Relaxed structures from a DFT study of interstitial O near the interface of amorphous HfO2 on amorphous In3GaZn2O8

They can include metastable forms and reference structures, such as a clean host or a free molecule. Learned potentials proposed many of the starting structures, and made any amorphous part.

A periodic cell (Ga10Hf40In30O161Zn20, charge +2), relaxed in r2SCAN:
261
Lattice="11 0 0 0 11 0 0 0 26.6804" pbc="T T T"
O 7.908 0.943 0.009
O 4.346 5.74 0.34
In 1.71 9.245 0.263
O 5.046 0.031 0.537
Ga 0.834 4.085 0.745
O 3.461 8.262 0.732
O 10.492 5.389 0.922
In 9.627 1.837 0.958
Zn 5.011 1.902 1.087
O 0.386 7.786 1.143
O 6.991 5.321 1.431
Zn 6.898 7.406 1.437
O 7.404 9.632 1.479
O 8.838 7.341 1.609
In 9.609 9.389 1.788
O 0.569 2.617 1.926
O 0.683 10.217 1.902
In 1.865 0.953 1.98
O 1.93 5.066 1.975
In 4.826 9.515 1.959
Zn 7.175 0.452 2.14
In 3.635 6.518 2.11
In 8.864 5.251 2.346
O 3.544 2.162 2.433
Zn 5.894 4.142 2.441
Ga 0.708 6.45 2.419
O 9.185 0.402 2.475
O 6.397 2.295 2.504
O 9.114 3.188 2.781
O 5.369 7.622 2.76
O 3.106 10.417 2.957
Zn 2.999 3.81 3.275
O 2.087 7.334 3.322
O 4.576 5.032 3.481
O 5.779 10.739 3.498
O 10.475 5.915 3.674
In 1.502 9.25 3.698
Zn 4.224 0.864 3.843
O 10.234 9.092 3.889
Zn 7.697 2.411 3.965
In 10.969 3.37 3.984
O 0.654 1.257 4.256
O 7.847 5.619 4.251
In 9.891 0.127 4.506
In 5.741 6.592 4.653
In 9.205 7.381 4.652
O 1.822 3.972 4.763
O 7.25 8.094 4.915
O 7.965 0.716 4.973
In 6.608 9.964 5.282
O 3.495 1.372 5.508
O 9.754 3.655 5.64
O 7.005 3.095 5.708
O 3.819 6.975 5.662
Ga 8.077 4.643 5.85
O 1.823 9.39 5.76
In 2.576 5.324 6.139
In 1.512 1.058 6.193
O 4.729 9.768 6.34
O 6.26 5.496 6.374
O 10.588 0.018 6.513
O 9.892 7.911 6.537
Ga 3.333 8.532 6.51
Zn 5.471 3.641 6.829
Ga 4.243 0.459 6.938
In 7.584 1.433 7.001
Zn 0.276 9.171 6.968
O 7.386 10.37 7.192
O 3.814 4.308 7.434
O 1.005 5.535 7.444
O 5.503 1.667 7.511
O 8.77 5.309 7.46
In 10.564 3.982 7.644
O 0.789 2.227 7.841
O 2.704 0.286 7.906
Ga 9.124 7.052 7.926
O 9.049 2.36 8.086
Zn 6.334 6.086 8.174
O 2.821 8.13 8.242
In 10.261 0.582 8.551
O 7.517 7.563 8.736
O 6.276 4.083 8.819
Zn 1.446 6.762 8.923
O 0.456 9.772 8.854
In 7.003 9.685 9.08
Zn 2.061 1.91 9.232
O 10.409 7.037 9.263
Zn 5.43 1.483 9.516
In 4.243 4.519 9.511
In 2.59 9.796 9.537
O 7.288 1.175 9.566
O 3.84 2.492 9.731
In 8.009 3.423 9.733
O 9.015 10.043 9.737
O 5.002 10.493 9.692
O 10.043 4.26 9.777
O 5.24 6.465 9.808
O 2.591 5.689 10.182
Ga 10.484 8.803 10.245
O 10.357 1.208 10.512
O 2.239 0.488 10.708
O 1.357 8.048 10.687
Ga 9.796 5.916 10.759
In 6.993 7.041 10.996
O 1.578 3.042 11.09
O 7.999 5.252 11.149
In 3.718 7.195 11.11
O 6.715 9.074 11.176
In 8.44 0.556 11.267
O 9.166 7.651 11.317
O 5.497 1.886 11.571
In 10.556 3.038 11.588
O 3.547 9.175 11.587
Ga 5.197 10.027 11.572
O 8.452 2.69 11.733
Zn 0.677 0.371 11.791
In 3.337 2.04 11.833
O 3.985 4.166 12.016
O 6.119 0.748 12.146
In 1.959 4.857 12.068
O 10.812 9.666 12.053
O 10.827 5.242 12.177
O 5.378 6.792 12.527
In 1.351 8.367 12.789
Zn 8.023 4.203 12.897
O 10.855 1.525 13.13
In 9.154 8.751 13.109
Ga 4.941 5.12 13.24
O 2.592 6.617 13.153
O 8.286 10.717 13.161
O 2.69 1.053 13.546
O 5.251 9.953 13.604
O 6.361 4.118 13.769
O 1.228 3.924 13.929
O 10.73 7.494 13.875
Zn 5.861 8.079 13.969
O 7.708 7.698 14.07
Zn 3.407 10.4 14.337
Hf 6.499 0.411 14.386
O 9.194 4.562 14.401
Hf 10.969 5.575 14.386
Zn 9.796 0.651 14.61
Hf 1.203 2.026 14.692
O 2.274 8.794 14.653
O 4.314 5.312 14.993
O 5.262 1.899 15.07
Hf 3.144 7.01 15.348
O 0.518 10.949 15.352
O 8.163 0.349 15.525
O 10.428 2.404 15.636
Zn 8.285 6.715 15.569
O 4.907 8.014 15.65
Hf 5.832 3.904 15.753
O 1.49 5.924 15.815
O 2.479 2.389 16.221
O 5.855 10.731 16.194
O 9.996 5.94 16.252
O 3.127 10.739 16.282
O 7.497 2.771 16.355
Hf 9.258 3.848 16.43
O 6.969 5.432 16.381
Hf 1.382 9.743 16.681
Hf 4.36 1.212 16.855
O 7.662 7.928 17.063
Hf 5.833 8.907 17.224
O 4.686 3.39 17.327
O 2.511 7.842 17.263
Hf 7.836 0.927 17.411
O 10.816 8.291 17.372
O 0.156 4.1 17.576
Hf 0.664 6.42 17.652
O 9.521 10.686 17.722
Hf 2.039 3.318 17.916
O 8.642 4.639 18.218
O 5.958 1.264 18.325
O 9.277 2.095 18.259
Hf 7.096 6.014 18.355
O 5.313 7.363 18.424
Hf 9.068 8.802 18.355
O 4.512 9.887 18.53
O 7.247 10.021 18.53
O 1.321 10.671 18.479
O 3.383 1.874 18.672
O 2.202 5.188 18.706
O 0.919 2.139 19.134
Hf 10.524 0.561 19.267
O 6 4.803 19.345
Hf 10.087 3.687 19.445
Hf 3.618 8.144 19.388
Hf 5.255 2.989 19.452
O 10.698 5.871 19.496
O 8.357 7.181 19.5
O 1.512 7.72 19.739
O 10.038 9.464 20.021
Hf 2.531 0.667 20.1
Hf 5.915 10.684 20.052
O 6.853 2.434 20.502
Hf 1.548 5.78 20.643
O 4.541 1.033 20.733
O 9.851 1.947 20.722
O 8.737 4.499 20.735
O 3.641 6.564 20.657
O 2.741 9.7 20.746
O 5.102 9.022 20.92
O 0.666 0.176 21.023
O 0.514 3.996 21.041
O 4.304 3.682 21.143
Hf 9.31 6.347 21.151
Hf 0.725 9.066 21.208
O 7.357 10.659 21.388
O 2.32 1.923 21.72
O 0.12 6.977 21.884
Hf 7.511 3.478 22
Hf 0.344 2.145 22.096
O 8.046 7.61 22.101
Hf 4.41 5.483 22.223
O 6.424 5.192 22.387
O 2.273 5.633 22.542
Hf 3.92 9.128 22.607
Hf 4.164 2.144 22.663
Hf 8.223 9.524 22.671
O 1.979 8.554 22.837
O 10.235 9.401 22.81
O 4.207 0.028 23.124
O 8.866 5.359 23.09
O 6.205 2.353 23.261
O 8.899 2.606 23.3
O 4.816 7.358 23.285
O 4.044 4.045 23.631
O 0.613 0.67 23.736
O 0.446 3.251 23.824
Hf 7.263 6.579 23.802
Hf 1.358 6.855 23.832
O 7.276 8.642 24.266
O 8.612 10.912 24.279
O 3.22 1.832 24.569
Hf 9.73 4.196 24.553
Hf 7.52 1.705 24.696
Hf 10.515 10.247 24.7
O 6.134 0.182 24.941
O 10.937 5.9 24.916
O 3.752 9.192 24.866
O 5.761 5.783 25.005
O 2.809 6.291 25.061
O 0.583 8.494 25.248
Hf 4.125 0.115 25.271
Hf 1.181 1.891 25.281
O 8.062 3.491 25.53
O 8.403 6.258 25.501
Hf 3.864 4.31 25.602
Hf 4.489 7.37 25.593
Hf 7.289 9.867 26.055
O 10.836 0.571 26.213
O 10.611 3.124 26.208
O 9.291 9.14 26.228
O 2.182 3.497 26.304
Zn 6.773 4.689 26.308
O 5.306 3.148 26.354
Hf 10.032 7.1 26.357
O 2.377 0.303 26.515
O 6.04 8.29 26.562

A periodic cell (Ga10Hf40In30O161Zn20, charge +2), relaxed in r2SCAN:
261
Lattice="11 0 0 0 11 0 0 0 26.6804" pbc="T T T"
O 7.901 0.946 0.011
O 4.348 5.739 0.332
In 1.701 9.246 0.26
O 5.046 0.029 0.517
Ga 0.831 4.085 0.746
O 3.451 8.258 0.714
O 10.488 5.39 0.919
In 9.629 1.836 0.959
Zn 5.013 1.897 1.067
O 0.376 7.79 1.139
O 6.997 5.329 1.432
Zn 6.9 7.418 1.448
O 7.406 9.628 1.477
O 8.837 7.34 1.617
In 9.611 9.384 1.79
O 0.566 2.616 1.928
In 4.812 9.506 1.929
O 0.675 10.221 1.899
In 1.864 0.955 1.953
O 1.927 5.063 1.979
Zn 7.18 0.456 2.126
In 3.634 6.512 2.101
O 3.538 2.171 2.403
Zn 5.889 4.132 2.403
In 8.867 5.243 2.355
Ga 0.712 6.455 2.415
O 9.186 0.395 2.465
O 6.398 2.291 2.492
O 9.115 3.182 2.796
O 5.357 7.62 2.754
O 3.096 10.416 2.928
Zn 2.996 3.807 3.283
O 2.094 7.348 3.3
O 4.583 5.017 3.46
O 5.763 10.744 3.451
O 10.487 5.908 3.67
In 1.5 9.257 3.698
Zn 4.214 0.87 3.802
O 10.234 9.088 3.9
Zn 7.677 2.419 3.975
In 10.968 3.374 3.995
O 0.624 1.268 4.283
O 7.878 5.582 4.28
In 9.88 0.121 4.511
In 5.75 6.552 4.639
In 9.21 7.364 4.652
O 1.83 3.954 4.78
O 7.25 8.069 4.829
O 7.949 0.698 4.939
In 6.584 9.928 5.205
O 3.445 1.352 5.451
O 7.042 3.069 5.737
O 9.795 3.682 5.68
O 3.822 6.904 5.668
O 1.793 9.329 5.763
Ga 8.085 4.617 5.896
In 1.487 1.074 6.218
In 2.601 5.258 6.197
O 4.694 9.712 6.259
O 6.282 5.491 6.371
O 10.571 0.014 6.536
Ga 3.31 8.469 6.489
O 9.88 7.832 6.561
Ga 4.218 0.41 6.841
Zn 5.472 3.577 6.855
In 7.587 1.335 6.995
Zn 0.238 9.148 6.967
O 7.401 10.252 7.088
O 5.508 1.573 7.403
O 3.809 4.231 7.503
O 1.022 5.492 7.49
O 8.756 5.205 7.581
In 10.607 3.941 7.666
O 2.711 0.303 7.872
O 0.804 2.196 7.937
Ga 9.111 6.986 7.959
O 9.018 2.305 8.115
Zn 6.218 6.106 8.146
O 2.825 8.069 8.232
In 10.302 0.57 8.596
O 7.495 7.51 8.737
O 6.25 4.067 8.785
O 0.506 9.757 8.847
Zn 1.476 6.709 8.962
In 6.941 9.621 8.976
Zn 2.14 1.896 9.316
O 10.407 6.981 9.284
Zn 5.37 1.252 9.409
O 7.182 0.802 9.459
In 2.629 9.78 9.486
In 8.054 3.593 9.569
In 4.274 4.433 9.584
O 9.066 9.913 9.63
O 4.842 10.311 9.585
O 5.253 6.432 9.829
O 3.974 2.395 9.878
O 10.077 4.207 9.858
O 2.632 5.63 10.24
Ga 10.531 8.765 10.235
O 10.236 1.203 10.585
O 2.244 0.431 10.714
O 1.339 7.986 10.687
Ga 9.85 5.924 10.814
In 7.011 7.097 10.98
In 8.37 0.301 11.121
O 8.028 5.27 11.147
In 3.739 7.185 11.112
O 6.658 9.146 11.109
O 1.655 2.951 11.167
O 9.164 7.654 11.342
O 7.766 2.411 11.402
In 10.632 3.019 11.628
Ga 5.113 10.097 11.569
O 3.505 9.134 11.662
Zn 0.705 0.369 11.813
In 3.541 1.898 11.927
O 4.061 4.068 12.069
In 2.031 4.777 12.125
O 10.818 9.662 12.052
O 5.406 0.859 12.184
O 10.877 5.238 12.213
O 8.618 2.811 12.457
O 5.403 6.779 12.52
In 1.4 8.37 12.778
Zn 8.037 4.639 13.01
O 8.109 10.668 13.045
In 9.175 8.765 13.136
O 10.882 1.493 13.159
O 2.593 6.583 13.195
Ga 4.951 5.124 13.259
O 2.634 0.984 13.579
O 5.26 9.848 13.671
O 6.404 4.178 13.796
O 10.768 7.522 13.892
O 1.245 3.924 13.972
O 7.756 7.577 14.006
Zn 5.915 8.034 13.997
Hf 6.385 0.443 14.213
Zn 3.431 10.359 14.347
Hf 0.044 5.62 14.434
O 9.233 4.686 14.479
Zn 9.783 0.748 14.65
Hf 1.224 2.018 14.724
O 2.268 8.782 14.683
O 4.318 5.316 15.006
O 5.231 1.96 15.076
O 8.093 0.466 15.386
Hf 3.17 7.018 15.374
O 0.5 10.98 15.392
O 10.439 2.451 15.641
Zn 8.328 6.731 15.605
O 4.934 7.995 15.674
Hf 5.838 3.927 15.773
O 1.532 5.928 15.879
O 2.496 2.407 16.238
O 5.875 10.789 16.165
O 10.047 5.995 16.312
O 3.139 10.749 16.285
O 7.506 2.834 16.381
O 6.967 5.477 16.399
Hf 9.279 3.883 16.462
Hf 1.387 9.764 16.677
Hf 4.365 1.237 16.844
O 7.668 7.988 17.026
Hf 5.832 8.973 17.208
Hf 7.809 0.944 17.319
O 2.547 7.863 17.304
O 4.687 3.434 17.35
O 10.838 8.331 17.378
O 0.162 4.116 17.604
Hf 0.687 6.464 17.701
O 9.499 10.718 17.66
Hf 2.046 3.342 17.93
O 9.267 2.116 18.238
O 8.643 4.675 18.24
O 5.966 1.295 18.31
Hf 9.066 8.838 18.33
Hf 7.069 6.065 18.36
O 5.338 7.409 18.433
O 4.512 9.923 18.528
O 7.246 10.051 18.52
O 1.315 10.695 18.472
O 3.387 1.897 18.676
O 2.213 5.202 18.738
O 0.92 2.152 19.136
Hf 10.507 0.582 19.237
Hf 5.253 3.007 19.447
O 6.016 4.826 19.362
Hf 3.614 8.167 19.367
Hf 10.086 3.693 19.454
O 10.694 5.882 19.512
O 8.367 7.214 19.483
O 1.489 7.725 19.727
O 10.032 9.509 19.992
Hf 5.927 10.719 20.046
Hf 2.526 0.681 20.088
O 6.847 2.446 20.505
O 4.541 1.057 20.728
O 9.845 1.955 20.712
O 8.738 4.508 20.746
Hf 1.543 5.791 20.659
O 3.634 6.607 20.667
O 2.734 9.707 20.727
O 5.111 9.062 20.919
O 0.66 0.192 21.008
O 0.512 4.003 21.048
O 4.295 3.704 21.135
Hf 9.303 6.363 21.145
Hf 0.715 9.086 21.195
O 7.365 10.688 21.388
O 2.317 1.932 21.716
O 0.109 6.991 21.887
Hf 7.504 3.489 22.002
Hf 0.34 2.145 22.088
O 8.035 7.625 22.092
Hf 4.407 5.501 22.218
O 6.421 5.206 22.384
O 2.272 5.647 22.549
Hf 3.918 9.137 22.589
Hf 4.158 2.159 22.654
Hf 8.212 9.539 22.667
O 1.971 8.569 22.822
O 10.225 9.417 22.796
O 4.196 0.04 23.112
O 8.862 5.373 23.092
O 6.199 2.366 23.262
O 8.892 2.614 23.297
O 4.817 7.369 23.279
O 4.043 4.059 23.624
O 0.61 0.674 23.73
O 0.441 3.253 23.819
Hf 7.258 6.59 23.796
Hf 1.352 6.875 23.833
O 7.269 8.65 24.265
O 8.608 10.921 24.28
Hf 9.729 4.2 24.549
O 3.219 1.845 24.564
Hf 7.513 1.715 24.694
Hf 10.509 10.254 24.694
O 6.131 0.188 24.928
O 10.931 5.909 24.912
O 3.751 9.198 24.852
O 5.759 5.793 24.998
O 2.803 6.303 25.061
O 0.579 8.502 25.241
Hf 4.122 0.12 25.254
Hf 1.177 1.899 25.272
O 8.062 3.498 25.531
O 8.392 6.266 25.503
Hf 3.863 4.312 25.596
Hf 4.485 7.377 25.582
Hf 7.283 9.872 26.049
O 10.834 0.575 26.207
O 10.609 3.126 26.206
O 9.286 9.141 26.224
O 5.312 3.157 26.349
O 2.178 3.502 26.301
Zn 6.781 4.711 26.301
Hf 10.023 7.101 26.355
O 2.373 0.303 26.503
O 6.033 8.298 26.568

A periodic cell (Ga10Hf40In30O161Zn20, charge +2), relaxed in r2SCAN:
261
Lattice="11 0 0 0 11 0 0 0 26.6804" pbc="T T T"
O 7.901 0.946 0.011
O 4.348 5.739 0.332
In 1.702 9.246 0.26
O 5.047 0.029 0.517
Ga 0.832 4.085 0.746
O 3.452 8.258 0.713
O 10.488 5.389 0.919
In 9.629 1.836 0.959
Zn 5.014 1.898 1.068
O 0.377 7.79 1.139
O 6.997 5.329 1.433
Zn 6.9 7.417 1.448
O 7.406 9.628 1.477
O 8.838 7.34 1.617
In 9.611 9.384 1.79
O 0.567 2.615 1.928
In 4.813 9.505 1.929
O 0.676 10.221 1.899
In 1.865 0.955 1.953
O 1.928 5.062 1.979
Zn 7.181 0.456 2.126
In 3.634 6.512 2.101
O 3.539 2.171 2.403
Zn 5.89 4.132 2.405
In 8.867 5.243 2.355
Ga 0.713 6.454 2.415
O 9.187 0.394 2.465
O 6.398 2.291 2.493
O 9.115 3.181 2.795
O 5.357 7.62 2.754
O 3.097 10.416 2.928
Zn 2.997 3.807 3.283
O 2.094 7.348 3.3
O 4.584 5.017 3.461
O 5.764 10.744 3.451
O 10.487 5.908 3.67
In 1.501 9.257 3.698
Zn 4.215 0.871 3.802
O 10.235 9.087 3.9
Zn 7.678 2.419 3.975
In 10.968 3.374 3.995
O 0.625 1.267 4.282
O 7.878 5.582 4.279
In 9.88 0.12 4.511
In 5.75 6.552 4.639
In 9.211 7.364 4.652
O 1.831 3.953 4.781
O 7.251 8.069 4.829
O 7.95 0.697 4.939
In 6.585 9.928 5.205
O 3.446 1.351 5.451
O 7.043 3.069 5.737
O 9.796 3.682 5.679
O 3.823 6.904 5.668
O 1.794 9.329 5.763
Ga 8.086 4.617 5.895
In 1.488 1.075 6.218
In 2.601 5.259 6.196
O 4.695 9.711 6.26
O 6.283 5.491 6.371
O 10.572 0.014 6.536
Ga 3.311 8.469 6.489
O 9.881 7.832 6.561
Ga 4.218 0.41 6.841
Zn 5.473 3.577 6.854
In 7.588 1.335 6.995
Zn 0.239 9.148 6.967
O 7.402 10.252 7.088
O 5.509 1.573 7.403
O 3.811 4.231 7.503
O 1.023 5.492 7.489
O 8.757 5.205 7.581
In 10.608 3.941 7.665
O 2.712 0.303 7.872
O 0.805 2.196 7.936
Ga 9.112 6.986 7.959
O 9.019 2.305 8.114
Zn 6.219 6.106 8.145
O 2.825 8.069 8.232
In 10.303 0.57 8.596
O 7.496 7.51 8.737
O 6.25 4.067 8.785
O 0.507 9.756 8.847
Zn 1.477 6.709 8.961
In 6.941 9.621 8.976
Zn 2.141 1.896 9.315
O 10.407 6.982 9.284
Zn 5.371 1.252 9.409
O 7.183 0.803 9.459
In 2.629 9.779 9.486
In 8.054 3.592 9.569
In 4.275 4.433 9.584
O 9.066 9.913 9.63
O 4.844 10.311 9.584
O 5.253 6.432 9.829
O 3.975 2.395 9.878
O 10.078 4.207 9.857
O 2.633 5.629 10.239
Ga 10.532 8.765 10.235
O 10.237 1.203 10.585
O 2.245 0.432 10.714
O 1.339 7.986 10.687
Ga 9.851 5.923 10.813
In 7.011 7.097 10.979
In 8.371 0.301 11.121
O 8.028 5.269 11.146
In 3.74 7.185 11.112
O 6.659 9.146 11.109
O 1.656 2.951 11.166
O 9.164 7.654 11.342
O 7.768 2.411 11.403
In 10.633 3.019 11.627
Ga 5.114 10.097 11.569
O 3.506 9.134 11.66
Zn 0.706 0.369 11.813
In 3.541 1.898 11.926
O 4.061 4.069 12.069
In 2.032 4.777 12.125
O 10.818 9.662 12.051
O 5.406 0.859 12.184
O 10.877 5.238 12.213
O 8.62 2.811 12.459
O 5.404 6.779 12.52
In 1.4 8.37 12.777
Zn 8.037 4.638 13.009
O 8.11 10.669 13.045
In 9.175 8.765 13.136
O 10.883 1.492 13.159
O 2.594 6.583 13.195
Ga 4.951 5.125 13.259
O 2.633 0.984 13.578
O 5.26 9.848 13.67
O 6.404 4.178 13.795
O 10.768 7.522 13.891
O 1.245 3.924 13.971
O 7.756 7.578 14.007
Zn 5.915 8.034 13.997
Hf 6.385 0.443 14.213
Zn 3.431 10.359 14.346
Hf 0.043 5.62 14.433
O 9.233 4.687 14.478
Zn 9.783 0.746 14.649
Hf 1.223 2.018 14.724
O 2.269 8.782 14.683
O 4.318 5.316 15.006
O 5.231 1.96 15.075
O 8.093 0.465 15.386
Hf 3.17 7.018 15.374
O 0.499 10.979 15.392
O 10.438 2.451 15.641
Zn 8.328 6.731 15.604
O 4.935 7.995 15.674
Hf 5.838 3.927 15.772
O 1.532 5.928 15.878
O 2.496 2.407 16.238
O 5.874 10.788 16.165
O 10.048 5.996 16.312
O 3.139 10.749 16.285
O 7.506 2.834 16.381
O 6.967 5.477 16.399
Hf 9.279 3.883 16.461
Hf 1.387 9.764 16.677
Hf 4.365 1.237 16.844
O 7.668 7.987 17.026
Hf 5.833 8.973 17.208
Hf 7.81 0.944 17.32
O 4.687 3.433 17.35
O 2.547 7.863 17.303
O 10.838 8.331 17.378
O 0.162 4.116 17.603
Hf 0.687 6.463 17.7
O 9.5 10.718 17.661
Hf 2.046 3.342 17.929
O 9.267 2.116 18.239
O 8.643 4.675 18.239
O 5.966 1.295 18.31
Hf 9.066 8.837 18.33
Hf 7.07 6.065 18.36
O 5.338 7.409 18.433
O 4.512 9.923 18.528
O 7.246 10.051 18.52
O 1.315 10.695 18.472
O 3.387 1.896 18.675
O 2.213 5.202 18.738
O 0.92 2.152 19.136
Hf 10.507 0.582 19.237
Hf 5.254 3.006 19.447
O 6.016 4.826 19.362
Hf 3.614 8.166 19.367
Hf 10.086 3.693 19.453
O 10.695 5.882 19.511
O 8.367 7.213 19.483
O 1.49 7.725 19.727
O 10.032 9.508 19.993
Hf 5.927 10.719 20.046
Hf 2.526 0.681 20.087
O 6.847 2.446 20.505
O 4.541 1.057 20.727
O 9.845 1.955 20.712
O 8.738 4.508 20.745
Hf 1.544 5.791 20.659
O 3.635 6.606 20.667
O 2.734 9.707 20.727
O 5.111 9.061 20.919
O 0.66 0.192 21.008
O 0.513 4.003 21.047
O 4.295 3.704 21.134
Hf 9.304 6.363 21.144
Hf 0.715 9.086 21.195
O 7.364 10.687 21.388
O 2.317 1.932 21.715
O 0.11 6.991 21.887
Hf 7.504 3.488 22.002
Hf 0.34 2.145 22.088
O 8.036 7.625 22.092
Hf 4.407 5.501 22.217
O 6.421 5.205 22.383
O 2.272 5.647 22.549
Hf 3.919 9.137 22.589
Hf 4.159 2.159 22.653
Hf 8.213 9.539 22.667
O 1.971 8.569 22.822
O 10.225 9.417 22.797
O 4.196 0.039 23.112
O 8.863 5.373 23.092
O 6.199 2.365 23.262
O 8.893 2.614 23.298
O 4.817 7.369 23.279
O 4.043 4.059 23.624
O 0.611 0.674 23.73
O 0.441 3.253 23.819
Hf 7.258 6.589 23.796
Hf 1.352 6.875 23.832
O 7.27 8.65 24.266
O 8.608 10.921 24.28
Hf 9.729 4.2 24.549
O 3.219 1.845 24.563
Hf 7.514 1.715 24.694
Hf 10.51 10.254 24.694
O 6.132 0.187 24.927
O 10.932 5.908 24.912
O 3.752 9.198 24.852
O 5.76 5.793 24.998
O 2.804 6.303 25.06
O 0.579 8.502 25.241
Hf 4.122 0.12 25.254
Hf 1.178 1.899 25.272
O 8.063 3.497 25.531
O 8.393 6.264 25.502
Hf 3.863 4.312 25.596
Hf 4.486 7.377 25.582
Hf 7.284 9.872 26.05
O 10.834 0.575 26.207
O 10.61 3.126 26.206
O 9.287 9.141 26.224
O 5.312 3.156 26.347
O 2.179 3.502 26.301
Zn 6.78 4.711 26.301
Hf 10.024 7.101 26.355
O 2.374 0.303 26.503
O 6.033 8.297 26.568
